Relaxed structures from a DFT study of these cases:
- interstitial H in Al3Sc (Pm-3m)
- a neutral Al vacancy in Al3Sc (Pm-3m)
- H trapped at a vacancy of Al in Al3Sc (Pm-3m)
- a neutral Sc vacancy in Al3Sc (Pm-3m)
- H trapped at a vacancy of Sc in Al3Sc (Pm-3m)
- H migration by the interstitial mechanism in Al3Sc (Pm-3m)

They can include metastable forms, forms that only their symmetry keeps from distorting, and reference structures, such as a clean host or a free molecule. Many lattices were held, and may come from another functional. Learned potentials proposed many of the starting structures, and made any amorphous part.

A supercell (81 Al, 1 H and 27 Sc atoms), relaxed in r2SCAN:
109
Lattice="12.2605 0 0 0 12.2605 0 0 0 12.2605" pbc="T T T"
Al 2.037 2.036 0.019
Al 6.126 2.041 0.002
Sc 4.082 4.081 0.004
Sc 12.254 4.086 0
Al 2.041 6.125 0.002
Al 6.129 6.128 0.005
Sc 8.176 8.175 0.001
Sc 4.088 12.253 -0.001
Al 6.135 0.001 2.042
Al 10.214 -0.001 2.036
Al 4.067 2.037 2.05
Al 8.179 2.046 2.041
Al 12.148 2.085 2.003
Al 2.036 4.066 2.05
Al 6.125 4.085 2.046
Al 10.198 4.111 2.04
Al 0.003 6.134 2.042
Al 4.086 6.124 2.046
Al 8.168 6.133 2.043
Al 2.048 8.179 2.04
Al 6.134 8.167 2.043
Al 10.217 8.173 2.041
Al 0 10.215 2.036
Al 4.113 10.196 2.04
Al 8.173 10.216 2.041
Al 2.088 12.147 2.004
H 1.124 1.121 2.961
Sc 0.016 0.016 4.07
Sc 8.177 0.002 4.084
Al 6.135 2.045 4.086
Al 10.215 2.051 4.089
Sc 4.088 4.087 4.094
Sc 8.171 4.09 4.089
Sc 12.255 4.108 4.094
Al 2.046 6.134 4.086
Al 6.134 6.133 4.09
Al 10.216 6.136 4.088
Sc 0.004 8.176 4.084
Sc 4.091 8.17 4.089
Sc 8.178 8.177 4.086
Al 2.053 10.215 4.089
Al 6.138 10.215 4.088
Al 10.221 10.22 4.084
Sc 4.11 12.253 4.095
Al 2.086 2.084 4.201
Al 6.138 -0.001 6.133
Al 10.221 0.003 6.127
Al 8.173 2.046 6.131
Al -0.001 2.051 6.133
Al 6.132 4.091 6.137
Al 10.215 4.093 6.133
Al 0 6.137 6.133
Al 4.092 6.131 6.137
Al 8.177 6.133 6.132
Al 2.047 8.172 6.132
Al 6.135 8.175 6.132
Al 10.222 8.178 6.127
Al 0.004 10.221 6.127
Al 4.094 10.214 6.134
Al 8.179 10.22 6.127
Al 2.052 12.259 6.133
Al 4.112 2.047 6.151
Al 2.048 4.111 6.151
Sc 0.004 0.002 8.172
Sc 8.178 0 8.171
Al 2.047 2.046 8.168
Al 6.134 2.044 8.18
Al 10.217 2.045 8.175
Sc 4.09 4.089 8.186
Sc 8.176 4.086 8.173
Sc 12.259 4.09 8.178
Al 2.045 6.133 8.18
Al 6.132 6.131 8.174
Al 10.217 6.133 8.172
Sc 0.001 8.177 8.171
Sc 4.088 8.175 8.173
Sc 8.18 8.179 8.169
Al 2.047 10.216 8.175
Al 6.134 10.216 8.172
Al 10.222 10.221 8.17
Sc 4.09 12.258 8.178
Al 2.046 0.001 10.214
Al 10.216 -0.001 10.212
Al 0.002 2.045 10.213
Al 4.086 2.041 10.223
Al 8.168 2.044 10.215
Al 2.041 4.086 10.222
Al 6.129 4.082 10.219
Al 10.211 4.091 10.216
Al 4.083 6.128 10.219
Al 8.175 6.131 10.217
Al 12.258 6.133 10.215
Al 2.045 8.167 10.215
Al 6.132 8.174 10.217
Al 10.217 8.175 10.215
Al 0.001 10.215 10.212
Al 4.092 10.21 10.216
Al 8.177 10.216 10.215
Al 6.134 12.257 10.215
Al 10.197 2.047 12.237
Al 2.049 10.197 12.237
Sc 12.255 12.254 12.241
Sc 8.163 4.088 12.259
Al 10.211 6.131 12.256
Sc 4.09 8.162 12.258
Sc 12.259 8.17 12.258
Al 6.132 10.21 12.256
Al 10.215 10.215 12.255
Sc 8.171 12.258 12.258

A supercell (81 Al, 1 H and 27 Sc atoms), relaxed in r2SCAN:
109
Lattice="12.2605 0 0 0 12.2605 0 0 0 12.2605" pbc="T T T"
Sc 0.055 0.014 0.014
Sc 4.033 0.013 0.014
Sc 8.174 0.001 0.001
Al 6.13 2.041 0.003
Al 10.217 2.041 0.003
Sc 4.093 4.089 0
Sc 8.174 4.087 0.001
Sc 12.254 4.089 0
Al 2.043 6.126 0.003
Al 6.135 6.131 0.002
Al 10.212 6.131 0.002
Sc 4.093 8.165 0.001
Sc 8.174 8.178 0.002
Sc 12.255 8.165 0.001
Al 6.123 10.226 0.004
Al 10.225 10.226 0.004
H 2.041 0.423 0.422
Al 6.13 0.003 2.042
Al 10.217 0.003 2.041
Al 8.174 2.042 2.042
Al 6.133 4.088 2.047
Al 10.214 4.088 2.047
Al -0.001 6.13 2.048
Al 4.087 6.13 2.048
Al 8.174 6.132 2.045
Al 2.043 8.171 2.05
Al 6.132 8.173 2.045
Al 10.215 8.173 2.045
Al -0.001 10.209 2.046
Al 4.088 10.209 2.046
Al 8.174 10.223 2.042
Al 4.102 2.062 2.061
Al 12.245 2.062 2.061
Al 2.043 4.086 2.057
Al 2.044 12.188 2.165
Sc 4.093 0 4.089
Sc 8.174 0.001 4.087
Sc 12.254 0 4.089
Al 6.133 2.047 4.088
Al 10.214 2.047 4.088
Al 2.043 2.057 4.086
Sc 4.088 4.093 4.093
Sc 8.174 4.087 4.087
Sc 12.259 4.093 4.093
Al 2.043 6.133 4.091
Al 6.134 6.132 4.09
Al 10.213 6.132 4.09
Sc 4.091 8.171 4.091
Sc 8.174 8.179 4.086
Sc 12.256 8.171 4.091
Al 2.043 10.197 4.118
Al 6.131 10.218 4.086
Al 10.216 10.218 4.086
Al 2.043 0.003 6.126
Al 6.135 0.002 6.132
Al 10.212 0.002 6.132
Al -0.001 2.048 6.13
Al 4.087 2.048 6.13
Al 8.174 2.045 6.132
Al 2.043 4.091 6.133
Al 6.134 4.09 6.132
Al 10.213 4.09 6.132
Al 4.09 6.133 6.133
Al 8.173 6.133 6.133
Al 12.256 6.133 6.133
Al 2.043 8.17 6.135
Al 6.133 8.175 6.133
Al 10.214 8.175 6.133
Al -0.001 10.216 6.133
Al 4.088 10.215 6.133
Al 8.173 10.221 6.133
Sc 4.093 0.001 8.165
Sc 8.174 0.002 8.178
Sc 12.255 0.001 8.165
Al 2.043 2.05 8.171
Al 6.132 2.045 8.173
Al 10.215 2.045 8.173
Sc 4.091 4.09 8.171
Sc 8.174 4.085 8.179
Sc 12.256 4.091 8.171
Al 2.043 6.135 8.17
Al 6.133 6.133 8.175
Al 10.214 6.133 8.175
Sc 4.089 8.175 8.175
Sc 8.174 8.181 8.181
Sc 12.257 8.175 8.175
Al 2.043 10.216 8.169
Al 6.131 10.22 8.178
Al 10.216 10.22 8.178
Al 6.123 0.004 10.226
Al 10.225 0.004 10.227
Al -0.001 2.046 10.209
Al 4.087 2.046 10.209
Al 8.174 2.042 10.223
Al 2.043 4.118 10.197
Al 6.131 4.086 10.218
Al 10.216 4.086 10.218
Al -0.001 6.133 10.216
Al 4.088 6.133 10.216
Al 8.173 6.132 10.221
Al 2.043 8.169 10.216
Al 6.131 8.178 10.22
Al 10.216 8.178 10.22
Al 0 10.218 10.219
Al 4.087 10.218 10.219
Al 8.174 10.223 10.224
Al 2.044 12.244 10.158
Al 2.043 2.165 12.189
Al 2.043 10.156 12.244

A supercell (81 Al, 1 H and 27 Sc atoms), relaxed in r2SCAN:
109
Lattice="12.2605 0 0 0 12.2605 0 0 0 12.2605" pbc="T T T"
Sc 8.174 -0.001 0
Al 2.044 2.043 0.035
Al 6.131 2.043 0.001
Al 10.217 2.043 0.001
Sc 8.174 4.086 0
Al 2.043 6.13 0.001
Sc -0.001 8.174 0
Sc 4.087 8.174 0
Sc 8.174 8.173 0
Al 2.043 10.217 0.001
Al 2.044 0.033 2.045
Al 6.131 -0.001 2.044
Al 10.217 -0.001 2.044
Al 0.029 2.043 2.044
H 2.041 2.04 2.049
Al 4.058 2.043 2.044
Al 8.173 2.043 2.043
Al 2.043 4.058 2.044
Al 6.131 4.086 2.044
Al 10.217 4.087 2.044
Al 0 6.13 2.044
Al 4.087 6.13 2.044
Al 8.174 6.13 2.043
Al 2.043 8.173 2.043
Al 6.13 8.173 2.043
Al 10.217 8.173 2.043
Al 0 10.217 2.044
Al 4.086 10.217 2.044
Al 8.174 10.216 2.043
Al 2.044 2.043 4.051
Al 6.131 2.043 4.088
Al 10.217 2.043 4.087
Sc 4.092 4.091 4.091
Sc 8.174 4.087 4.087
Sc 12.256 4.091 4.092
Al 2.043 6.131 4.088
Al 6.132 6.132 4.089
Al 10.215 6.132 4.089
Sc -0.001 8.174 4.088
Sc 4.087 8.174 4.087
Sc 8.174 8.173 4.088
Al 2.043 10.217 4.087
Al 6.132 10.215 4.089
Al 10.215 10.215 4.09
Sc 4.093 12.255 4.092
Sc 8.175 12.259 4.088
Sc 12.256 12.255 4.092
Al 2.043 0.001 6.13
Al 0.001 2.043 6.13
Al 4.086 2.043 6.13
Al 8.174 2.043 6.131
Al 2.044 4.086 6.13
Al 6.132 4.089 6.133
Al 10.215 4.088 6.133
Al 4.089 6.132 6.133
Al 8.174 6.129 6.13
Al 12.259 6.132 6.133
Al 2.043 8.174 6.131
Al 6.13 8.173 6.13
Al 10.217 8.173 6.13
Al 4.089 10.215 6.133
Al 8.174 10.217 6.13
Al 12.259 10.215 6.133
Al 6.132 12.258 6.133
Al 10.215 12.258 6.133
Sc 0 -0.001 8.174
Sc 4.087 -0.001 8.174
Sc 8.174 -0.001 8.175
Al 2.043 2.043 8.174
Al 6.13 2.043 8.174
Al 10.217 2.043 8.174
Sc 0 4.086 8.174
Sc 4.087 4.086 8.174
Sc 8.174 4.087 8.175
Al 2.044 6.13 8.174
Al 6.13 6.129 8.174
Al 10.218 6.129 8.174
Sc -0.001 8.173 8.175
Sc 4.087 8.173 8.175
Sc 8.174 8.173 8.174
Al 2.043 10.217 8.174
Al 6.13 10.217 8.174
Al 10.218 10.217 8.174
Al 2.043 0.001 10.218
Al 0.001 2.043 10.218
Al 4.086 2.043 10.218
Al 8.174 2.043 10.218
Al 2.043 4.085 10.218
Al 6.132 4.088 10.216
Al 10.216 4.088 10.216
Al 4.089 6.131 10.216
Al 8.174 6.129 10.218
Al 12.259 6.131 10.216
Al 2.043 8.173 10.218
Al 6.13 8.173 10.218
Al 10.218 8.173 10.218
Al 4.089 10.215 10.216
Al 8.174 10.217 10.218
Al 12.259 10.215 10.216
Al 6.132 12.258 10.216
Al 10.215 12.258 10.216
Sc 4.091 4.09 12.257
Sc 12.257 4.09 12.257
Al 6.132 6.131 12.258
Al 10.216 6.131 12.259
Al 6.132 10.215 12.259
Al 10.215 10.215 12.259
Sc 4.091 12.256 12.257
Sc 12.257 12.256 12.257

A supercell (80 Al, 1 H and 27 Sc atoms), relaxed in r2SCAN:
108
Lattice="12.2605 0 0 0 12.2605 0 0 0 12.2605" pbc="T T T"
Sc 4.075 0.077 0.014
Al 10.263 2.043 -0.001
Sc 4.077 4.01 0.015
Sc 12.258 4.099 0.001
Al 6.124 6.117 0.004
Al 10.222 6.136 0
Sc 0.012 8.174 0
Sc 4.076 8.174 0
Sc 8.17 8.174 -0.001
Al 6.123 10.23 0.004
Al 10.222 10.211 0
Sc 12.257 12.248 0.001
H 3.408 2.044 0.448
Al 6.13 0.014 2.029
Al 10.226 0.001 2.042
Al 0.043 2.043 2.025
Al 8.188 2.043 2.038
Al 6.131 4.072 2.029
Al 10.226 4.085 2.042
Al 4.088 6.121 2.034
Al 8.175 6.132 2.042
Al 12.258 6.131 2.045
Al 2.044 8.173 2.044
Al 6.124 8.173 2.039
Al 10.216 8.173 2.044
Al 4.087 10.225 2.034
Al 8.175 10.215 2.042
Al 12.258 10.215 2.044
Al 4.096 2.043 2.089
Al 2.018 4.1 2.052
Al 2.018 12.246 2.052
Sc 4.085 0.003 4.077
Sc 12.252 -0.001 4.094
Al 2.031 2.043 4.093
Al 6.14 2.043 4.098
Al 10.223 2.043 4.072
Sc 4.085 4.082 4.077
Sc 8.174 4.088 4.086
Sc 12.252 4.086 4.094
Al 2.04 6.125 4.075
Al 6.125 6.127 4.08
Al 10.216 6.132 4.087
Sc 0.001 8.174 4.089
Sc 4.085 8.174 4.086
Sc 8.166 8.174 4.085
Al 2.039 10.221 4.075
Al 6.124 10.22 4.079
Al 10.216 10.215 4.087
Sc 8.173 12.258 4.086
Al 2.041 0.001 6.127
Al 6.128 0.001 6.131
Al 10.219 -0.001 6.132
Al 4.082 2.043 6.123
Al 8.174 2.043 6.131
Al 12.255 2.043 6.132
Al 2.042 4.085 6.127
Al 6.128 4.085 6.131
Al 10.219 4.086 6.132
Al 0 6.126 6.132
Al 4.081 6.125 6.128
Al 8.171 6.13 6.13
Al 2.042 8.173 6.132
Al 6.124 8.173 6.129
Al 10.214 8.173 6.131
Al 0 10.22 6.132
Al 4.081 10.221 6.128
Al 8.171 10.216 6.13
Al 2.041 2.043 8.15
Sc 4.086 0 8.169
Sc 12.259 0.001 8.172
Al 6.128 2.043 8.18
Al 10.228 2.043 8.188
Sc -0.001 4.085 8.173
Sc 4.086 4.086 8.169
Sc 8.176 4.088 8.173
Al 2.043 6.122 8.191
Al 6.125 6.127 8.179
Al 10.218 6.131 8.176
Sc 0.003 8.174 8.174
Sc 4.086 8.174 8.174
Sc 8.165 8.174 8.178
Al 2.043 10.225 8.191
Al 6.125 10.22 8.179
Al 10.218 10.216 8.176
Sc 8.176 12.258 8.173
Al 2.04 0.025 10.227
Al 6.13 0.003 10.224
Al 10.226 0 10.219
Al 0.036 2.043 10.238
Al 4.086 2.043 10.189
Al 8.186 2.043 10.219
Al 2.041 4.061 10.227
Al 6.13 4.083 10.224
Al 10.226 4.086 10.219
Al 0.004 6.127 10.219
Al 4.083 6.117 10.226
Al 8.174 6.13 10.218
Al 2.046 8.173 10.217
Al 6.121 8.173 10.223
Al 10.219 8.174 10.219
Al 0.004 10.219 10.219
Al 4.083 10.23 10.226
Al 8.174 10.216 10.218
Al 6.193 2.043 12.241
Sc 8.197 4.09 12.259
Al 2.052 6.09 12.257
Al 2.052 10.256 12.257
Sc 8.197 12.256 12.259

A supercell (80 Al, 1 H and 27 Sc atoms), relaxed in r2SCAN:
108
Lattice="12.2605 0 0 0 12.2605 0 0 0 12.2605" pbc="T T T"
Sc 0.012 0.01 0.012
Sc 8.175 0.007 0.001
Sc 12.248 4.102 -0.001
Al 6.133 6.133 0
Sc 0.008 8.174 0.001
Sc 8.177 8.178 -0.001
Al 10.223 10.222 0.013
Sc 4.101 12.251 -0.001
H 1.251 1.248 0.951
Al 6.131 0.001 2.04
Al 10.229 0.004 2.043
Al 8.177 2.045 2.044
Al 12.243 2.041 2.043
Al 4.072 2.054 2.026
Al 2.053 4.071 2.025
Al 6.127 4.088 2.041
Al 10.212 4.095 2.039
Al 0.001 6.131 2.04
Al 4.088 6.127 2.041
Al 8.172 6.132 2.044
Al 2.046 8.177 2.044
Al 6.132 8.172 2.044
Al 10.216 8.172 2.045
Al 0.004 10.228 2.043
Al 4.095 10.212 2.038
Al 8.172 10.216 2.045
Al 2.041 12.242 2.044
Sc 4.079 0 4.073
Sc 8.177 -0.001 4.088
Al 2.039 2.038 4.087
Al 6.122 2.043 4.071
Al 10.211 2.044 4.093
Sc 0 4.079 4.073
Sc 4.088 4.088 4.091
Sc 8.171 4.087 4.088
Al 2.043 6.122 4.071
Al 6.131 6.13 4.081
Al 10.219 6.128 4.088
Sc 0 8.176 4.088
Sc 4.087 8.17 4.088
Sc 8.176 8.176 4.088
Al 2.045 10.21 4.093
Al 6.128 10.218 4.088
Al 10.217 10.216 4.087
Sc 12.253 12.253 4.109
Al 2.045 0.001 6.13
Al 6.125 0.002 6.129
Al 10.217 0 6.137
Al 0.001 2.044 6.13
Al 4.087 2.041 6.125
Al 8.171 2.044 6.132
Al 2.041 4.087 6.125
Al 6.125 4.082 6.131
Al 10.22 4.087 6.131
Al 0.003 6.124 6.129
Al 4.082 6.125 6.131
Al 8.175 6.13 6.13
Al 2.045 8.171 6.132
Al 6.13 8.174 6.13
Al 10.217 8.174 6.131
Al 0.001 10.217 6.137
Al 4.088 10.22 6.131
Al 8.175 10.217 6.131
Sc 0.002 0.002 8.173
Sc 4.087 0.002 8.171
Sc 8.173 -0.001 8.173
Al 2.043 2.043 8.151
Al 6.121 2.043 8.188
Al 10.224 2.045 8.19
Sc 0.003 4.086 8.171
Sc 4.083 4.084 8.172
Sc 8.173 4.086 8.173
Al 2.043 6.12 8.188
Al 6.128 6.128 8.178
Al 10.219 6.128 8.176
Sc 0 8.173 8.173
Sc 4.086 8.172 8.174
Sc 8.176 8.177 8.177
Al 2.045 10.223 8.19
Al 6.128 10.219 8.176
Al 10.221 10.22 8.178
Al 2.048 0.023 10.225
Al 6.128 0.002 10.218
Al 10.219 0.004 10.216
Al 0.023 2.047 10.226
Al 4.058 2.043 10.237
Al 8.174 2.043 10.215
Al 2.042 4.058 10.237
Al 6.127 4.088 10.218
Al 10.22 4.09 10.216
Al 0.002 6.128 10.218
Al 4.088 6.127 10.218
Al 8.173 6.13 10.217
Al 2.044 8.173 10.216
Al 6.13 8.173 10.217
Al 10.222 8.177 10.219
Al 0.005 10.219 10.216
Al 4.09 10.22 10.217
Al 8.177 10.222 10.219
Al 6.103 2.044 12.257
Al 10.243 2.046 12.251
Sc 4.095 4.095 12.258
Sc 8.174 4.081 12.259
Al 2.043 6.103 12.257
Al 10.213 6.137 12.258
Sc 4.082 8.174 12.259
Al 2.048 10.242 12.251
Al 6.136 10.214 12.258

A supercell (81 Al, 1 H and 26 Sc atoms), relaxed in r2SCAN:
108
Lattice="12.2605 0 0 0 12.2605 0 0 0 12.2605" pbc="T T T"
Sc 4.097 0 0
Sc 8.208 -0.001 0
Al 1.993 1.989 -0.001
Al 6.131 2.042 0
Al 10.261 2.055 0.003
Sc 0.002 4.097 0
Sc 4.087 4.087 0
Sc 8.173 4.085 -0.001
Al 2.049 6.13 -0.001
Al 6.13 6.13 -0.001
Al 10.216 6.13 -0.001
Sc 0.002 8.162 -0.001
Sc 4.088 8.173 -0.001
Sc 8.173 8.173 -0.001
Al 6.131 10.218 0
Al 10.262 10.205 0.001
Al 1.993 10.271 0
Al 1.993 0 1.989
Al 6.132 0 2.042
Al 0.001 1.991 1.991
Al 4.08 2.031 2.031
Al 8.18 2.039 2.039
Al 2.034 4.076 2.031
Al 6.129 4.082 2.042
Al 10.228 4.088 2.042
Al 0.001 6.13 2.047
Al 4.083 6.13 2.042
Al 8.179 6.13 2.044
Al 2.034 8.185 2.031
Al 6.13 8.178 2.042
Al 10.228 8.173 2.041
Al 4.08 10.23 2.03
Al 8.181 10.222 2.038
Al 0 10.271 1.989
Al 10.262 12.259 2.054
Sc 0.002 0 4.098
Sc 4.088 0 4.087
Sc 8.173 0 4.086
Al 2.034 2.031 4.075
Al 6.129 2.043 4.082
Al 10.228 2.042 4.086
Sc 0.003 4.087 4.086
Sc 4.078 4.077 4.076
Sc 8.181 4.079 4.079
Al 2.045 6.131 4.082
Al 6.129 6.131 4.087
Al 10.219 6.131 4.083
Sc 0.002 8.174 4.086
Sc 4.079 8.185 4.076
Sc 8.181 8.182 4.078
Al 2.034 10.229 4.075
Al 6.13 10.218 4.082
Al 10.228 10.219 4.087
Al 2.049 0 6.13
Al 6.13 0 6.13
Al 10.216 0.001 6.13
Al 0.001 2.048 6.13
Al 4.083 2.043 6.13
Al 8.179 2.045 6.13
Al 2.045 4.083 6.13
Al 6.129 4.089 6.13
Al 10.219 4.084 6.13
Al 0.002 6.131 6.13
Al 4.089 6.131 6.13
Al 8.172 6.131 6.13
Al 2.045 8.178 6.13
Al 6.129 8.173 6.13
Al 10.219 8.178 6.13
Al 0.001 10.213 6.13
Al 4.083 10.219 6.13
Al 8.179 10.216 6.13
Sc 0.002 0 8.163
Sc 4.088 0 8.173
Sc 8.173 0.001 8.175
Al 2.034 2.032 8.184
Al 6.129 2.043 8.177
Al 10.229 2.043 8.173
Sc 0.003 4.087 8.173
Sc 4.078 4.077 8.183
Sc 8.181 4.08 8.181
Al 2.045 6.131 8.177
Al 6.129 6.131 8.172
Al 10.219 6.131 8.177
Sc 0.003 8.174 8.173
Sc 4.079 8.185 8.184
Sc 8.181 8.181 8.181
Al 2.034 10.229 8.184
Al 6.13 10.218 8.178
Al 10.228 10.219 8.174
Al 6.131 0 10.219
Al 10.261 0.002 10.206
Al 4.08 2.031 10.229
Al 8.18 2.04 10.221
Al 2.034 4.076 10.228
Al 6.129 4.083 10.217
Al 10.228 4.087 10.217
Al 0.001 6.13 10.213
Al 4.083 6.13 10.217
Al 8.179 6.13 10.215
Al 2.034 8.185 10.229
Al 6.13 8.178 10.218
Al 10.228 8.174 10.219
Al 4.08 10.23 10.229
Al 8.182 10.222 10.222
Al 1.993 0 10.271
Al 0.001 1.991 10.269
Al 0 10.27 10.27
H 10.225 0.026 12.247

A supercell (81 Al, 1 H and 26 Sc atoms), relaxed in r2SCAN:
108
Lattice="12.2605 0 0 0 12.2605 0 0 0 12.2605" pbc="T T T"
Al 1.996 1.988 0.001
Al 10.275 1.984 0.004
Sc 0.001 4.098 0.002
Sc 4.088 4.088 0
Sc 8.176 4.083 0
Al 2.048 6.126 0.002
Sc 8.171 8.171 0
Al 6.133 10.212 0.002
Al 10.271 10.264 0
Sc 8.161 12.258 0.002
H 1.01 11.263 1
Al 10.272 0 1.995
Al 2.014 0.06 2.014
Al 0.001 1.986 1.995
Al 4.098 2.046 2.035
Al 8.184 2.032 2.035
Al 2.034 4.074 2.034
Al 6.131 4.086 2.043
Al 10.227 4.075 2.035
Al 0.001 6.126 2.049
Al 4.083 6.135 2.04
Al 8.175 6.128 2.043
Al 2.03 8.202 2.03
Al 6.125 8.176 2.041
Al 10.215 8.162 2.034
Al 4.059 10.23 2.03
Al 8.185 10.226 2.034
Al 12.203 10.251 2.007
Al 6.133 12.258 2.048
Sc 4.082 0.005 4.082
Sc 8.172 -0.001 4.089
Sc 12.253 0.006 4.126
Al 2.034 2.045 4.099
Al 6.131 2.047 4.087
Al 10.223 2.036 4.084
Sc -0.001 4.088 4.089
Sc 4.08 4.087 4.08
Sc 8.182 4.077 4.08
Al 2.04 6.135 4.084
Al 6.13 6.13 4.082
Al 10.213 6.128 4.087
Sc 4.077 8.183 4.077
Sc 8.173 8.18 4.08
Sc 12.255 8.179 4.082
Al 2.03 10.23 4.059
Al 6.125 10.22 4.084
Al 10.215 10.226 4.098
Al 6.133 0.002 6.134
Al 10.212 0.002 6.138
Al 4.086 2.047 6.132
Al 8.178 2.043 6.132
Al 12.258 2.048 6.138
Al 2.043 4.085 6.132
Al 6.128 4.087 6.129
Al 10.217 4.081 6.132
Al 4.081 6.129 6.131
Al 8.173 6.131 6.129
Al 12.258 6.126 6.134
Al 2.04 8.177 6.125
Al 6.13 8.178 6.131
Al 10.213 8.174 6.132
Al 0.001 10.212 6.134
Al 4.083 10.22 6.126
Al 8.175 10.217 6.132
Al 2.048 12.258 6.134
Sc 4.088 -0.001 8.173
Sc 8.176 -0.001 8.177
Al 2.034 2.032 8.185
Al 6.132 2.043 8.178
Al 10.229 2.03 8.19
Sc -0.001 4.083 8.177
Sc 4.079 4.077 8.182
Sc 8.183 4.076 8.184
Al 2.043 6.128 8.175
Al 6.128 6.131 8.173
Al 10.217 6.128 8.179
Sc -0.001 8.171 8.172
Sc 4.08 8.18 8.174
Sc 8.182 8.18 8.182
Al 2.034 10.225 8.187
Al 6.131 10.217 8.175
Al 10.227 10.225 8.185
Sc 0.001 12.258 8.162
Al 6.138 0.002 10.212
Al 4.084 2.036 10.224
Al 8.189 2.03 10.23
Al 2.034 4.076 10.228
Al 6.132 4.082 10.217
Al 10.229 4.07 10.23
Al 4.086 6.128 10.214
Al 8.178 6.128 10.217
Al 12.257 6.122 10.212
Al 2.034 8.161 10.215
Al 6.131 8.173 10.214
Al 10.223 8.175 10.224
Al 4.098 10.225 10.215
Al 8.184 10.225 10.228
Al 1.996 0.002 10.275
Al 0.002 1.984 10.277
Al 0.002 10.266 10.276
Al 10.275 12.256 10.276
Al 2.012 10.244 12.203
Sc 4.125 0.006 12.254
Al 6.138 2.049 12.258
Al 6.133 6.126 12.258
Al 10.211 6.122 12.258
Sc 12.253 8.133 12.253
Sc 4.082 8.179 12.255

A supercell (81 Al, 1 H and 26 Sc atoms), relaxed in r2SCAN:
108
Lattice="12.2605 0 0 0 12.2605 0 0 0 12.2605" pbc="T T T"
Sc 4.096 0.002 0.002
Sc 8.212 0.009 0.009
Al 1.992 1.99 0.002
Al 6.129 2.043 0.003
Sc 0.002 4.098 0.003
Sc 4.086 4.089 0.003
Sc 8.172 4.084 0.003
Al 2.049 6.131 0.003
Al 6.128 6.131 0.003
Al 10.215 6.128 0.004
Sc 0.003 8.161 0.003
Sc 4.087 8.176 0.003
Sc 8.171 8.171 0.003
Al 6.134 10.222 0.003
Al 1.992 10.272 0.002
H 10.213 0.17 0.17
Al 1.992 0.002 1.99
Al 6.129 0.003 2.043
Al 0.004 2.001 2.001
Al 4.078 2.034 2.034
Al 8.172 2.049 2.049
Al 2.034 4.079 2.036
Al 6.127 4.085 2.046
Al 10.227 4.086 2.05
Al 4.082 6.133 2.046
Al 8.177 6.132 2.048
Al 2.034 8.186 2.035
Al 6.128 8.179 2.046
Al 10.227 8.178 2.042
Al 4.079 10.232 2.034
Al 8.181 10.223 2.039
Al 12.259 10.269 1.991
Al 0 6.132 2.051
Al 10.261 12.248 2.071
Sc 0.002 0.003 4.098
Sc 4.086 0.003 4.089
Sc 8.172 0.003 4.084
Al 2.034 2.036 4.079
Al 6.127 2.046 4.085
Al 10.227 2.05 4.086
Sc 0.002 4.092 4.092
Sc 4.078 4.08 4.08
Sc 8.18 4.085 4.085
Al 2.044 6.134 4.086
Al 6.127 6.133 4.092
Al 10.218 6.135 4.088
Sc 0.002 8.176 4.09
Sc 4.079 8.187 4.08
Sc 8.179 8.184 4.082
Al 2.034 10.231 4.077
Al 6.129 10.221 4.084
Al 10.227 10.218 4.094
Al 2.049 0.003 6.131
Al 6.128 0.003 6.131
Al 10.215 0.004 6.128
Al 4.082 2.046 6.133
Al 8.177 2.048 6.132
Al 0 2.051 6.132
Al 2.044 4.086 6.134
Al 6.127 4.092 6.133
Al 10.218 4.088 6.134
Al 0.001 6.134 6.134
Al 4.088 6.133 6.133
Al 8.17 6.134 6.134
Al 2.044 8.181 6.133
Al 6.128 8.175 6.133
Al 10.218 8.18 6.134
Al 0.001 10.216 6.133
Al 4.082 10.222 6.132
Al 8.178 10.219 6.132
Sc 0.003 0.003 8.161
Sc 4.087 0.003 8.176
Sc 8.171 0.003 8.17
Al 2.034 2.035 8.186
Al 6.128 2.046 8.179
Al 10.227 2.043 8.178
Sc 0.002 4.09 8.176
Sc 4.079 4.08 8.187
Sc 8.179 4.082 8.184
Al 2.044 6.133 8.181
Al 6.128 6.133 8.175
Al 10.218 6.134 8.18
Sc 0.002 8.177 8.177
Sc 4.079 8.187 8.187
Sc 8.179 8.184 8.184
Al 2.034 10.231 8.187
Al 6.129 10.221 8.181
Al 10.227 10.225 8.176
Al 6.134 0.003 10.222
Al 4.079 2.034 10.232
Al 8.181 2.039 10.223
Al 2.034 4.077 10.231
Al 6.129 4.084 10.221
Al 10.227 4.094 10.218
Al 0.001 6.133 10.216
Al 4.082 6.133 10.222
Al 8.178 6.132 10.219
Al 2.034 8.187 10.231
Al 6.129 8.181 10.221
Al 10.227 8.176 10.225
Al 4.08 10.232 10.232
Al 8.184 10.229 10.229
Al 10.261 12.253 10.208
Al 1.992 0.002 10.272
Al 12.259 1.991 10.269
Al 12.258 10.275 10.275
Al 10.261 2.071 12.248
Al 10.261 10.207 12.252
